Relaxed surfaces of BaGe4O9 (P321)

Miller indices refer to the conventional cell with roughly a = 11.7 Å, c = 4.8 Å. A slab's termination, or an adsorbate's site, needn't be the most stable one. Unless it was free, the lattice is the bulk crystal's, which may come from another functional.

A (11-21) slab (9 Ba, 36 Ge and 81 O atoms), relaxed in r2SCAN with the first 44 atoms held:
126
Lattice="12.5825 0 0 -3.5965 12.0575 0 0 0 26.6976" pbc="T T F"
O 8.179 4.107 11.431
O -0.064 8.123 11.583
Ge -0.278 5.323 11.891
O -2.857 10.486 11.958
O 5.391 9.117 12.168
Ge 7.122 9.557 12.21
O 0.006 3.607 12.263
O 5.73 4.616 12.293
O 2.044 9.61 12.346
O 1.286 5.945 12.351
Ge 1.614 7.794 12.36
Ge 5.51 1.697 12.566
Ge 0 0 12.733
O 1.584 1.053 12.715
O 7.268 11.244 12.661
O 6.098 0.043 12.799
O -1.702 5.856 12.799
O 6.991 2.437 13.104
Ge 7.372 4.263 13.107
O 7.85 6.079 13.064
O 3.232 7.409 13.207
Ge 1.584 10.783 13.546
O -0.142 11.211 13.496
Ge 4.488 8.551 13.591
O 7.884 8.695 13.578
O 11.71 1.393 13.69
O 4.143 1.96 13.673
Ge 2.829 0.774 13.916
Ge -0.067 2.932 13.916
Ba 9.001 0.8 13.956
O 8.974 3.834 13.986
Ba 3.587 4.814 13.97
O 0.783 7.994 14.019
Ba -1.806 8.854 13.956
Ge 10.21 5.042 14.221
Ge 7.24 7.186 14.267
O 4.206 10.099 14.345
O 5.488 7.364 14.443
O -3.041 11.313 14.393
O 1.507 3.096 14.666
O 6.501 4.504 14.754
O -1.111 3.992 14.906
O 9.975 6.517 15.114
O 1.733 10.534 15.266
O -1.171 4.816 7.596
O 7.312 8.062 8.197
O 4.182 6.778 8.367
O 4.123 1.215 8.483
O 10.955 1.584 8.472
O 0.006 7.306 8.541
Ge 11.04 3.352 8.575
O 1.779 5.333 8.817
Ge 0.007 5.511 8.8
Ge 5.75 7.426 8.848
O 8.759 10.55 8.922
O 9.405 3.756 9.149
O 0.615 9.908 9.106
O 5.65 3.639 9.235
Ge 7.191 9.67 9.195
O 5.399 9.083 9.287
Ge 0.322 11.634 9.31
O -0.041 3.608 9.427
Ge 5.496 1.845 9.571
Ge 2.95 6.37 9.609
O 6.393 11.263 9.696
O 7.295 1.654 9.779
Ge -0.198 8.467 9.838
O -1.365 11.747 9.826
O -1.934 8.866 9.866
Ge 10.833 0.709 10.031
O 6.322 6.217 10.018
O 5.381 0.014 10.155
Ge -2.598 10.473 10.206
O -0.941 5.756 10.336
Ge 8.534 2.781 10.359
Ba 1.901 2.428 10.454
Ba 9.033 6.49 10.508
O 2.405 7.758 10.511
Ba 3.701 10.499 10.522
Ge 5.417 4.771 10.578
O 3.692 5.148 10.666
O 7.756 8.898 10.737
O 12.344 0.658 10.906
O 9.681 1.627 11.047
O 4.677 2.252 11.129
O 7.473 0.041 15.646
O 2.592 0.833 15.637
Ge 1.469 7.902 15.638
O 1.676 6.171 15.892
O 3.583 3.411 16.031
O 7.437 6.975 15.955
Ge -3.505 11.964 16.017
Ge 3.494 10.325 16.094
O 7.28 11.851 16.062
O 3.024 8.513 16.221
O 9.562 8.577 16.246
Ge 7.242 4.013 16.343
Ge 1.953 2.534 16.476
O 0.304 1.609 16.554
O 7.952 2.408 16.596
O 0.061 8.507 16.555
Ge 9.091 6.8 16.783
O 5.21 9.862 16.809
O 8.617 4.943 16.961
Ge 7.291 0.744 17.25
O -2.701 10.994 17.252
Ge 4.57 2.863 17.386
O 1.068 3.95 17.375
O 5.814 4.18 17.441
Ge 6.346 11.074 17.392
Ba 10.941 3.52 17.504
Ba 0.159 11.317 17.531
O 5.61 1.432 17.605
Ge 1.769 5.585 17.604
O -1.855 6.266 17.552
Ba 5.305 7.261 17.593
O 2.908 11.106 17.664
Ge 9.189 9.323 17.816
Ge -0.763 7.59 17.886
O 8.964 0.386 18.036
O 3.062 2.068 17.999
O 3.354 5.72 18.182
O 8.459 7.682 18.284
O 7.567 10.188 18.312
O 0.612 6.646 18.525
O -1.627 8.965 18.617

A (10-10) slab (6 Ba, 24 Ge and 54 O atoms), relaxed in r2SCAN:
84
Lattice="4.7544 0 0 0 11.6496 0 0 0 35.72" pbc="T T F"
Ge 0.959 1.021 7.868
O 1.732 2.589 7.853
O 3.57 4.599 8.349
O 1.146 6.782 8.991
Ge 2.372 3.611 9.159
O 1.615 0.222 9.371
Ge 4.529 5.63 9.457
O 3.541 7.226 9.545
Ba 0.032 9.437 9.774
O 1.028 4.336 9.982
O 3.094 2.485 10.34
O 1.133 7.111 10.457
Ge 2.34 0.963 10.846
O 3.702 5.307 11.031
Ge 2.802 6.868 11.168
O 3.641 11.51 11.237
O 3.17 8.555 11.751
O 1.081 1.378 11.997
O 1.079 10.381 11.968
Ge 4.735 0.047 12.785
Ba 0.115 3.865 12.796
O 2.254 6.206 12.77
Ge 2.332 9.6 12.914
O 3.635 1.453 13.414
O 3.614 10.474 13.723
O 1.437 8.609 14.085
Ge 1.915 6.903 14.332
O 1.121 11.571 14.299
Ge 2.406 1.071 14.612
O 0.59 5.819 14.664
O 1.48 2.557 14.96
O 3.204 4.546 15.33
O 3.197 7.22 15.479
O 3.298 0.617 16.084
Ge 1.941 3.735 16.214
Ge 4.263 5.844 16.173
Ba 4.733 9.744 16.19
O 0.575 7.18 16.936
O 0.584 4.529 16.959
Ge 2.818 1.116 17.73
O 2.373 2.827 17.673
O 3.19 5.757 17.72
Ge 1.937 6.94 17.99
O 2.381 8.652 18.047
O 1.564 11.581 18
O 4.18 1.355 18.784
O 4.171 10.354 18.761
Ge 0.491 0.019 19.547
Ba 0.021 3.919 19.53
Ge 2.813 9.56 19.506
O 1.457 6.442 19.636
O 1.557 1.395 20.242
O 1.55 10.371 20.39
O 3.274 8.382 20.76
Ge 2.348 6.896 21.108
O 4.164 11.644 21.056
Ge 2.839 1.078 21.388
O 3.634 5.746 21.421
O 3.318 2.785 21.635
O 1.14 4.649 21.997
O 1.119 7.277 22.306
Ge 2.422 3.775 22.806
Ge 0.02 5.872 22.935
Ba 4.639 9.69 22.924
O 2.5 0.381 22.951
O 3.673 7.203 23.723
O 3.676 4.557 23.752
O 1.584 2.73 23.969
O 1.113 5.685 24.483
Ge 1.953 1.043 24.552
O 1.052 11.132 24.689
Ge 2.415 6.788 24.874
O 3.621 1.286 25.263
O 1.661 8.31 25.38
O 3.726 10.161 25.738
Ba 4.722 3.612 25.946
O 1.214 1.401 26.175
O 3.139 6.047 26.349
Ge 0.225 11.455 26.263
Ge 2.382 9.436 26.561
O 3.608 0.957 26.729
O 1.185 10.424 27.371
Ge 3.796 6.845 27.852
O 3.023 8.413 27.867

A (02-21) slab (9 Ba, 36 Ge and 81 O atoms), relaxed in r2SCAN with the first 52 atoms held:
126
Lattice="11.6496 0 0 5.8248 13.8637 0 0 0 27.281" pbc="T T F"
O 10.274 13.604 11.58
O 12.945 13.501 11.676
Ge 4.782 7.658 11.786
O 4.426 9.369 11.903
Ge 7.939 1.146 11.989
O 12.959 4.727 12.093
O 10.314 4.761 12.062
O 7.079 9.188 12.075
Ge 5.825 10.603 12.277
Ba 13.606 10.603 12.277
O 4.489 2.581 12.493
O 7.134 2.615 12.461
O 7.079 12.018 12.48
Ge 13.764 6.196 12.565
O 16.076 11.836 12.651
Ge 16.432 13.547 12.769
O 12.945 7.704 12.878
O 10.274 7.602 12.974
O 9.108 0.559 13.194
Ge 10.628 13.632 13.288
Ba 1.934 2.438 13.439
O 5.906 4.633 13.501
O 5.233 7.213 13.456
Ge 5.825 2.778 13.781
Ge 10.557 4.909 13.778
O 11.794 0.348 13.873
O 3.017 5.433 13.883
O 8.958 13.677 13.898
O 5.851 0.931 14.048
O 11.676 9.672 13.966
Ge 7.91 12.233 14.007
O 11.441 12.233 14.007
O 8.842 5.17 14.131
O 5.969 10.255 14.141
O 8.958 10.79 14.117
Ge 4.732 5.694 14.236
Ge 11.65 7.825 14.233
O 11.731 5.97 14.513
O 11.058 3.39 14.558
Ba 7.759 8.165 14.575
Ge 10.628 10.835 14.726
O 14.933 10.044 14.82
O 4.449 3.001 15.04
O 7.12 2.899 15.136
Ge 4.782 10.919 15.246
Ge 7.939 4.407 15.449
O 16.076 12.63 15.363
O 10.314 8.021 15.521
O 7.079 12.449 15.534
O 12.959 7.988 15.553
Ge 0 0 15.737
Ba 7.781 0 15.737
O 3.629 3.535 7.973
O 6.348 5.593 8.324
O 1.219 1.602 8.521
Ge 4.807 4.638 8.682
O 4.054 6.225 8.737
O 7.067 8.412 8.944
Ge 2.194 2.925 8.974
Ge 5.695 7.201 8.98
O 4.468 8.595 8.968
Ba 13.484 7.364 9.054
O 10.854 12.12 9.138
O 13.086 4.447 9.46
O 10.451 3.574 9.684
O 14.362 10.497 9.772
O 5.751 1.056 9.884
Ge 4.327 10.069 9.902
O 5.394 3.797 10.122
O 8.82 10.354 10.106
Ba 7.61 13.43 10.081
Ge 10.567 10.616 10.159
O 3.069 2.076 10.323
O 11.252 8.956 10.272
O 11.512 6.329 10.382
O 5.775 10.922 10.373
Ge 7.842 8.879 10.471
Ge 11.581 13.175 10.498
O 8.809 1.825 10.621
Ge 10.571 1.991 10.551
O 5.946 6.907 10.749
O 8.882 7.46 10.699
Ge 4.757 2.252 10.782
Ge 11.715 4.436 10.779
O 10.959 0.235 11.032
Ba 7.849 4.751 11.109
O 3.245 6.891 11.334
Ge 10.568 7.534 11.25
O 11.925 2.633 11.431
O 11.468 11.431 11.382
O 1.395 1.303 15.608
O 6.988 5.749 15.932
O 4.431 5.946 15.907
O 10.181 1.19 15.973
Ge 13.78 9.461 16.079
Ge 10.606 2.866 16.225
O 10.092 11.161 16.34
O 12.81 10.896 16.374
O 9.214 3.882 16.594
O 6.265 8.059 16.639
Ge 4.504 2.911 16.816
O 5.198 10.437 16.884
Ba 13.492 5.812 17.189
Ge 1.581 1.601 17.313
Ge 5.676 5.876 17.293
Ge 10.548 8.104 17.333
O 5.28 1.412 17.381
O 2.818 2.975 17.365
O 11.913 2.98 17.409
O 14.711 8.972 17.482
O 11.945 12.938 17.485
O 0.397 0.122 17.56
Ge 4.844 8.73 17.643
Ge 11.364 11.196 17.597
O 5.351 4.164 17.693
O 8.836 8.606 17.787
O 11.285 6.711 17.908
O 2.854 0.33 18.033
Ge 10.389 13.75 17.985
O 11.37 9.511 18.129
Ba 7.475 11.668 18.077
O 4.5 6.988 18.164
Ge 7.289 7.918 18.177
O 7.069 6.24 18.501
O 10.102 12.111 18.757
O 6.179 9.112 18.932

A (20-21) slab (9 Ba, 36 Ge and 81 O atoms), relaxed in r2SCAN with the first 48 atoms held:
126
Lattice="11.6496 0 0 -5.8248 13.8637 0 0 0 26.361" pbc="T T F"
O 6.034 4.891 11.236
Ge 9.565 4.891 11.236
O 2.808 11.692 11.36
O -1.255 6.403 11.541
Ge 1.093 12.028 11.641
O 1.399 6.222 11.713
Ba 9.715 0.823 11.804
O 5.744 12.289 11.933
O -1.309 13.7 11.922
O 1.336 13.733 11.891
Ge 3.711 10.331 12.044
O 5.798 8.263 12.136
Ge 5.825 1.144 12.163
O 4.53 2.489 12.364
O 7.201 2.387 12.46
Ge 1.043 3.577 12.474
Ge 6.846 4.09 12.59
O 2.541 9.093 12.558
O 8.517 4.697 12.67
O -0.144 8.403 12.729
O 0.592 1.883 12.82
Ge 0 6.522 12.966
Ba 3.869 6.522 12.966
O 0.592 11.16 13.111
O -0.144 4.64 13.203
O -3.133 8.347 13.261
Ge 6.846 8.953 13.342
O 2.541 3.951 13.373
Ge 1.043 9.466 13.457
O -4.449 10.656 13.471
O 4.53 10.554 13.568
O 5.798 4.781 13.795
Ge 5.825 11.9 13.768
Ge 3.711 2.713 13.888
O 5.744 0.755 13.999
O -4.489 13.174 14.041
O 4.515 13.207 14.009
Ba -1.934 12.221 14.128
O 1.399 6.822 14.219
Ge 1.093 1.015 14.29
O -1.255 6.64 14.39
O 2.808 1.352 14.572
Ge -2.085 8.152 14.696
O 6.034 8.152 14.696
O 8.633 1.089 14.82
O -1.255 9.664 15.001
Ge 6.918 1.425 15.101
O 1.399 9.483 15.172
O 2.75 8.277 7.877
O -0.289 9.912 8.039
Ba 4.281 10.787 8.183
O 1.159 2.245 8.331
O 5.262 8.445 8.466
Ge 1.26 8.984 8.517
O 1.126 13.003 8.484
O 5.439 5.651 8.703
Ge 4.063 7.088 8.821
Ge 0.135 11.512 8.827
O 1.859 10.594 8.936
O -1.431 12.489 8.855
O 0.155 4.92 9.129
O 2.741 5.822 9.082
O -5.073 12.791 9.232
Ge 1.182 0.681 9.284
Ge 7.168 0.58 9.445
O 8.706 1.17 9.371
O 0.502 7.734 9.503
Ge 0.208 3.181 9.679
O 2.861 0.711 9.818
Ba 4.021 3.416 9.789
O 8.411 5.07 9.843
Ge 6.79 5.806 9.889
Ge 1.189 6.125 9.944
O 7.215 7.481 10.105
O -0.077 1.397 10.224
O 5.793 1.369 10.156
O 6.995 10.058 10.155
Ge 5.75 8.613 10.338
Ge -2.019 13.168 10.386
O 4.328 7.374 10.513
O 4.506 9.994 10.535
O -0.085 11.296 10.598
Ba -2.036 8.808 10.741
Ge -4.776 11.717 10.733
O -1.208 3.437 10.844
O 1.59 3.523 10.807
O -3.07 11.954 11.124
O -0.027 1.808 15.343
O 4.63 2.931 15.333
O 4.264 5.568 15.397
Ba 9.676 4.271 15.51
Ge 3.832 13.711 15.549
O 7.119 3.087 15.585
Ge 5.747 4.406 15.637
O 5.737 11.661 15.617
O 7.2 5.575 15.803
Ge 1.246 6.856 15.999
O 2.752 12.37 15.961
Ge 6.77 7.244 16.058
O -3.234 7.946 16.061
O -0.484 11.999 16.067
O 0.611 5.198 16.334
Ge 0.021 9.689 16.488
O 6.646 0.391 16.613
O -3.215 11.726 16.571
Ge 1.131 12.449 16.642
O 2.776 7.211 16.824
O 0.081 7.916 16.781
Ba 4.07 9.88 16.808
O 1.964 2.399 17.03
O 10.266 0.515 17.054
Ge 0.232 1.451 17.108
Ge 4.047 5.88 17.115
Ge -4.924 12.074 17.061
O 5.424 7.319 17.23
O -4.627 13.842 17.34
Ge 1.352 3.998 17.418
O 5.254 4.504 17.428
O 1.304 10.832 17.399
Ge -1.726 11.738 17.532
O -1.236 10.075 17.735
Ba 4.316 1.712 17.785
O -0.223 3.09 17.846
O 2.734 4.845 18.099
O 5.927 11.11 18.189
O -1.424 13.095 18.48

A (10-10) slab (12 Ba, 48 Ge and 108 O atoms), relaxed in r2SCAN with the first 100 atoms held:
168
Lattice="9.5087 0 0 0 11.6496 0 0 0 36.3393" pbc="T T F"
O 1.118 10.395 12.234
O 5.872 10.395 12.234
O 1.118 1.399 12.484
O 5.872 1.399 12.484
Ge 0 0 13.125
Ge 4.754 0 13.125
Ba 0 3.869 13.125
Ba 4.754 3.869 13.125
O 2.377 6.034 13.125
O 7.132 6.034 13.125
Ge 2.377 9.565 13.125
Ge 7.132 9.565 13.125
O 3.636 1.399 13.766
O 8.391 1.399 13.766
O 3.636 10.395 14.016
O 8.391 10.395 14.016
O 1.467 8.517 14.251
O 6.221 8.517 14.251
Ge 1.941 6.846 14.636
Ge 6.696 6.846 14.636
O 1.118 11.506 14.657
O 5.872 11.506 14.657
Ge 2.377 1.043 14.931
Ge 7.132 1.043 14.931
O 0.59 5.798 14.961
O 5.345 5.798 14.961
O 1.467 2.541 15.276
O 6.221 2.541 15.276
O 3.204 4.53 15.647
O 7.958 4.53 15.647
O 3.204 7.201 15.787
O 7.958 7.201 15.787
O 3.287 0.592 16.401
O 8.042 0.592 16.401
Ge 1.941 3.711 16.529
Ge 6.696 3.711 16.529
Ge 4.273 5.825 16.488
Ge 9.027 5.825 16.488
Ba 0 9.715 16.475
Ba 4.754 9.715 16.475
O 0.59 7.161 17.229
O 5.345 7.161 17.229
O 0.59 4.515 17.275
O 5.345 4.515 17.275
Ge 2.813 1.093 18.041
Ge 7.567 1.093 18.041
O 2.377 2.808 17.989
O 7.132 2.808 17.989
O 3.204 5.744 18.03
O 7.958 5.744 18.03
Ge 1.941 6.918 18.299
Ge 6.696 6.918 18.299
O 1.551 11.569 18.309
O 6.305 11.569 18.309
O 2.377 8.633 18.35
O 7.132 8.633 18.35
O 4.164 1.336 19.11
O 8.918 1.336 19.11
O 4.164 10.34 19.065
O 8.918 10.34 19.065
Ge 2.813 9.535 19.81
Ge 7.567 9.535 19.81
Ge 0.482 0 19.851
Ge 5.236 0 19.851
Ba 0 3.891 19.864
Ba 4.754 3.891 19.864
O 1.467 6.417 19.938
O 6.221 6.417 19.938
O 1.551 1.376 20.552
O 6.305 1.376 20.552
O 1.551 10.355 20.692
O 6.305 10.355 20.692
O 3.287 8.366 21.064
O 8.042 8.366 21.064
Ge 2.377 6.867 21.408
Ge 7.132 6.867 21.408
O 4.164 11.623 21.378
O 8.918 11.623 21.378
Ge 2.813 1.021 21.703
Ge 7.567 1.021 21.703
O 3.636 5.681 21.682
O 8.391 5.681 21.682
O 3.287 2.692 22.089
O 8.042 2.692 22.089
O 1.118 4.57 22.323
O 5.872 4.57 22.323
O 1.118 7.224 22.573
O 5.872 7.224 22.573
O 2.377 0.209 23.214
O 7.132 0.209 23.214
Ge 2.377 3.74 23.214
Ge 7.132 3.74 23.214
Ge 0 5.825 23.214
Ge 4.754 5.825 23.214
Ba 0 9.693 23.214
Ba 4.754 9.693 23.214
O 3.636 7.224 23.855
O 8.391 7.224 23.855
O 3.636 4.57 24.105
O 8.391 4.57 24.105
O 8.466 11.611 7.691
O 5.868 6.352 8.043
O 6.921 2.574 8.176
Ge 7.346 0.918 8.394
O 3.689 4.552 8.57
O 6.793 9.1 8.646
O 8.881 7.239 8.741
Ge 7.1 7.433 8.75
O 8.178 4.893 8.916
Ge 4.878 5.635 9.32
O 1.008 4.257 9.445
Ge 7.213 3.659 9.572
Ge 0.118 5.806 9.629
Ba 9.457 9.855 9.659
O 1.726 11.578 9.75
O 6.432 0.404 9.807
Ge 2.661 3.902 9.85
Ba 4.569 9.7 9.947
O 1.412 6.967 10.226
O 4.099 6.955 10.187
O 5.765 4.371 10.279
O 6.618 6.994 10.446
O 2.993 2.335 10.504
O 7.831 2.629 10.892
Ge 2.225 0.819 11.118
O 3.097 4.863 11.254
O 8.982 5.717 11.337
Ge 7.125 1.035 11.352
Ge 2.725 6.693 11.402
O 3.686 11.551 11.628
O 8.422 11.555 11.586
Ge 7.746 6.867 11.728
O 3.08 8.44 11.932
O 8.143 8.534 12.071
O 1.366 2.709 24.269
O 6.428 2.615 24.407
Ge 1.763 1.042 24.611
O 5.823 5.726 24.712
O 1.086 5.73 24.754
Ge 6.783 0.869 24.937
Ge 2.384 6.86 24.988
O 0.526 11.542 25.003
O 6.411 10.687 25.085
Ge 7.284 6.644 25.221
O 1.678 8.454 25.447
O 6.516 8.16 25.835
O 2.891 1.169 25.893
O 8.097 1.142 26.113
O 3.744 10.196 26.061
O 5.409 1.13 26.153
Ba 4.94 3.875 26.393
O 3.076 6.228 26.533
Ge 6.848 9.727 26.49
O 7.783 5.753 26.589
Ba 0.051 4.03 26.68
Ge 9.391 11.631 26.71
Ge 2.295 9.484 26.767
O 8.501 10.082 26.895
Ge 4.631 11.459 27.02
O 1.33 10.718 27.423
O 0.628 1.414 27.598
Ge 2.408 1.609 27.59
O 2.716 3.275 27.693
O 5.819 10.377 27.77
Ge 2.162 6.743 27.945
O 2.588 8.399 28.163
O 3.64 0.527 28.296
O 1.043 5.786 28.648
